Relaxed point defects in BeAl4B2O10 (P21/c)

Each is one defect in a periodic cell, named by the atoms that it adds and removes. Nearby atoms may have rearranged, and its site needn't be the most stable one. Unless it was free, the lattice is the bulk crystal's, which may come from another functional.

One interstitial H atom (Al32B16Be8HO80, charge +1), loosely relaxed in r2SCAN:
137
Lattice="-3.9475 0 -8.7809 7.1192 -8.4945 -0.0762 -7.1192 -8.4945 0.0762" pbc="T T T"
Be -0.422 -10.635 -8.782
Be -0.425 -6.386 -8.798
O -1.794 -13.751 -8.736
Be -7.447 -10.572 -8.731
O -8.89 -9.478 -8.652
O -1.767 -9.485 -8.737
O -1.771 -5.232 -8.737
O -3.448 -15.969 -8.278
O -3.389 -11.593 -8.222
O -3.387 -7.343 -8.219
O -3.396 -3.08 -8.223
Al -4.895 -14.792 -7.843
Al -4.844 -10.569 -7.841
Al -4.844 -6.319 -7.841
Al -4.86 -2.101 -7.798
O 0.622 -9.576 -7.586
B 0.579 -8.146 -7.61
O 0.606 -5.325 -7.587
B -6.541 -12.386 -7.53
O -6.512 -9.574 -7.518
B -6.528 -8.14 -7.534
O -6.51 -5.322 -7.522
B -6.531 -3.895 -7.533
Al -2.352 -12.663 -7.266
O -0.722 -11.723 -7.333
Al -2.356 -8.42 -7.26
O -0.724 -7.479 -7.319
Al -2.348 -4.168 -7.257
O -0.723 -3.232 -7.297
O -7.841 -7.476 -7.23
Al -9.41 -8.433 -7.135
O -3.829 -13.851 -6.632
O -3.842 -9.583 -6.602
O 1.492 -7.459 -6.604
O -3.837 -5.331 -6.602
O -3.832 -1.089 -6.605
O -5.627 -11.705 -6.517
O -5.629 -7.458 -6.52
O -5.636 -3.219 -6.507
O -1.622 -13.847 -5.889
Al -0.006 -10.539 -5.926
O -1.627 -9.606 -5.889
Al -7.112 -6.289 -5.86
Al -0.004 -6.292 -5.928
O -1.626 -5.356 -5.878
Al -7.109 -10.554 -5.846
O -8.735 -9.605 -5.785
O -2.949 -15.948 -5.637
B -2.927 -14.512 -5.601
O -2.962 -11.703 -5.616
B -2.936 -10.269 -5.591
O -2.96 -7.451 -5.608
B -2.933 -6.021 -5.588
O -2.962 -3.203 -5.611
B -2.935 -1.78 -5.576
Al 2.499 -8.444 -5.352
Al -4.617 -12.691 -5.279
Al -4.617 -8.443 -5.276
Al -4.612 -4.204 -5.266
O 1.039 -9.464 -4.982
O 1.039 -5.216 -4.979
O -6.083 -9.467 -4.898
O -6.078 -5.221 -4.9
O -0.581 -11.605 -4.462
O -0.58 -7.355 -4.458
Be -1.965 -12.729 -4.399
O 3.76 -9.621 -4.387
Be -1.966 -8.491 -4.385
O -7.703 -7.362 -4.388
Be -1.956 -4.264 -4.374
O -0.575 -3.106 -4.435
O -3.363 -13.871 -4.33
O -3.357 -9.624 -4.31
Be -9.078 -8.486 -4.343
O -3.355 -5.375 -4.305
O 2.143 -11.759 -3.865
O 2.145 -7.512 -3.87
O -4.976 -11.76 -3.788
O -4.976 -7.515 -3.786
Al 0.679 -12.778 -3.496
Al 0.68 -8.536 -3.491
Al 0.683 -4.286 -3.488
Al -6.435 -8.535 -3.415
B -1.007 -15.197 -3.195
O -0.975 -13.772 -3.164
B -1.004 -10.959 -3.179
O -0.975 -9.528 -3.16
B -1.002 -6.711 -3.176
O -0.974 -5.274 -3.154
B -1.012 -2.462 -3.164
O -0.984 -1.029 -3.125
O 4.798 -7.358 -2.98
O -2.309 -11.622 -2.885
Al 3.178 -10.689 -2.908
O -2.31 -7.371 -2.878
Al 3.172 -6.425 -2.921
O -2.312 -3.128 -2.872
Al -3.926 -10.688 -2.84
Al -3.933 -6.44 -2.837
O 1.696 -13.764 -2.253
O 1.692 -5.275 -2.251
O -0.11 -15.891 -2.169
O -0.097 -11.647 -2.166
O -5.43 -9.521 -2.163
O 1.691 -9.521 -2.248
O -0.095 -7.395 -2.166
O -0.109 -3.123 -2.13
Al 5.455 -8.526 -1.654
O -3.213 -13.745 -1.468
Al -1.588 -12.809 -1.51
O 3.905 -9.497 -1.545
Al -1.58 -8.558 -1.509
Al -1.588 -4.318 -1.502
O -3.212 -9.497 -1.447
O -3.215 -5.255 -1.436
O 2.572 -7.404 -1.254
B 2.594 -13.084 -1.233
O -4.54 -11.658 -1.188
O 2.575 -11.655 -1.243
B -4.516 -8.832 -1.16
B 2.593 -8.837 -1.236
O -4.557 -7.404 -1.182
B 2.608 -4.594 -1.239
Al 0.918 -14.892 -0.953
Al 0.909 -10.66 -0.929
Al 0.911 -6.413 -0.926
Al 0.982 -2.206 -0.929
O -0.544 -13.896 -0.548
O -0.549 -9.636 -0.549
O -0.545 -5.385 -0.547
O -0.482 -0.997 -0.484
O 4.953 -7.504 -0.117
O -2.164 -11.745 -0.028
O -2.166 -7.494 -0.031
Be -3.526 -6.345 0.029
O -2.136 -3.226 -0.029
H -0.025 -0.074 -0.026

One interstitial H atom (Al32B16Be8HO80, charge -1), loosely relaxed in r2SCAN:
137
Lattice="-3.9475 0 -8.7809 7.1192 -8.4945 -0.0762 -7.1192 -8.4945 0.0762" pbc="T T T"
O -1.773 -13.732 -8.758
Be -7.502 -10.543 -8.663
O -8.916 -9.484 -8.663
O -1.789 -9.481 -8.746
O -1.773 -5.227 -8.75
Be -7.631 -6.622 -8.547
O -3.452 -15.855 -8.244
O -3.384 -11.593 -8.225
O -3.363 -7.299 -8.218
O -3.398 -3.098 -8.224
Al -4.868 -14.811 -7.852
Al -4.845 -10.56 -7.867
H -4.797 -8.667 -7.854
Al -4.879 -6.272 -7.855
Al -4.857 -2.069 -7.85
O 0.605 -9.575 -7.593
B -5.888 -8.371 -7.648
B 0.574 -8.144 -7.614
O 0.601 -5.333 -7.592
B -6.535 -12.39 -7.54
O -6.597 -9.639 -7.508
O -6.491 -5.315 -7.511
B -6.541 -3.902 -7.544
Al -2.347 -12.681 -7.277
O -0.728 -11.729 -7.321
Al -2.349 -8.414 -7.257
O -0.73 -7.485 -7.311
Al -2.353 -4.168 -7.269
O -0.731 -3.243 -7.308
Al -9.472 -8.37 -7.186
O -8.062 -7.306 -7.199
O -3.841 -13.831 -6.612
O 1.486 -11.698 -6.601
O -3.79 -9.636 -6.554
O 1.477 -7.458 -6.598
O -3.84 -5.322 -6.617
O -3.85 -1.087 -6.606
O -5.622 -11.716 -6.526
O -5.641 -7.437 -6.479
Al -7.126 -10.519 -5.874
Al 0.007 -10.549 -5.942
O -1.604 -9.606 -5.865
Al -7.158 -6.352 -5.917
Al -0.005 -6.293 -5.942
O -1.63 -5.36 -5.898
O -1.648 -13.814 -5.833
O -8.761 -9.593 -5.794
O -2.999 -15.94 -5.588
B -2.951 -14.511 -5.576
O -2.947 -11.715 -5.589
B -2.91 -10.287 -5.562
O -2.964 -7.454 -5.625
B -2.938 -6.023 -5.603
O -2.965 -3.204 -5.615
B -2.946 -1.77 -5.595
Al 2.498 -8.439 -5.356
Al -4.618 -12.688 -5.281
Al -4.6 -8.437 -5.256
Al -4.64 -4.215 -5.29
O 1.042 -9.471 -4.986
O 1.032 -5.216 -4.988
O -6.068 -9.468 -4.904
O -6.104 -5.246 -4.929
Be -1.947 -12.755 -4.453
O -0.58 -11.617 -4.475
O -0.576 -7.36 -4.468
O -0.577 -3.105 -4.472
O 3.742 -9.628 -4.389
Be -1.938 -8.533 -4.379
O -7.717 -7.375 -4.382
Be -1.986 -4.225 -4.403
O -3.392 -13.872 -4.304
O -3.34 -9.627 -4.287
Be -9.076 -8.501 -4.346
O -3.365 -5.381 -4.333
O 2.136 -11.782 -3.877
O 2.129 -7.515 -3.867
O -4.98 -11.758 -3.795
O -4.966 -7.517 -3.769
Al 0.672 -12.822 -3.512
Al 0.681 -8.545 -3.498
Al 0.675 -4.287 -3.501
Al -6.441 -8.533 -3.42
B -1.017 -15.216 -3.185
O -0.989 -13.788 -3.166
B -0.998 -10.974 -3.194
O -0.97 -9.535 -3.197
B -1.004 -6.713 -3.193
O -0.976 -5.283 -3.176
B -1.005 -2.461 -3.193
O -0.978 -1.033 -3.169
O -2.303 -11.615 -2.871
Al 3.173 -10.697 -2.923
O -2.309 -7.378 -2.897
O 4.797 -7.377 -2.95
Al 3.175 -6.443 -2.915
O -2.311 -3.118 -2.909
Al -3.936 -10.696 -2.82
Al -3.93 -6.425 -2.825
O 1.673 -13.788 -2.258
O 1.696 -9.53 -2.266
O 1.685 -5.279 -2.263
O -0.107 -15.898 -2.17
O -0.082 -11.677 -2.203
O -5.436 -9.523 -2.177
O -0.098 -7.404 -2.175
O -0.104 -3.151 -2.178
Al 5.525 -8.562 -1.589
O -3.222 -5.201 -1.561
O -3.223 -13.747 -1.465
Al -1.596 -12.808 -1.521
O -3.226 -9.496 -1.456
O 3.899 -9.504 -1.534
Al -1.6 -8.568 -1.543
Al -1.608 -4.318 -1.527
B 2.616 -13.103 -1.252
O 2.566 -11.657 -1.27
O 2.562 -7.408 -1.269
O -4.567 -11.656 -1.201
B -4.534 -8.841 -1.154
B 2.591 -8.84 -1.244
O -4.56 -7.411 -1.16
B 2.592 -4.584 -1.248
Al 0.923 -10.704 -0.958
Al 0.9 -14.904 -0.926
Al 0.91 -6.405 -0.938
Al 0.909 -2.168 -0.93
O -0.564 -9.736 -0.68
O -0.564 -13.879 -0.558
O -0.549 -5.377 -0.573
O -0.563 -1.152 -0.563
O -2.184 -7.496 -0.056
O 4.933 -7.498 -0.113
O -2.169 -11.763 -0.035
Be 3.558 -10.625 -0.048
Be 3.561 -6.356 -0.042
O -2.173 -3.248 -0.042
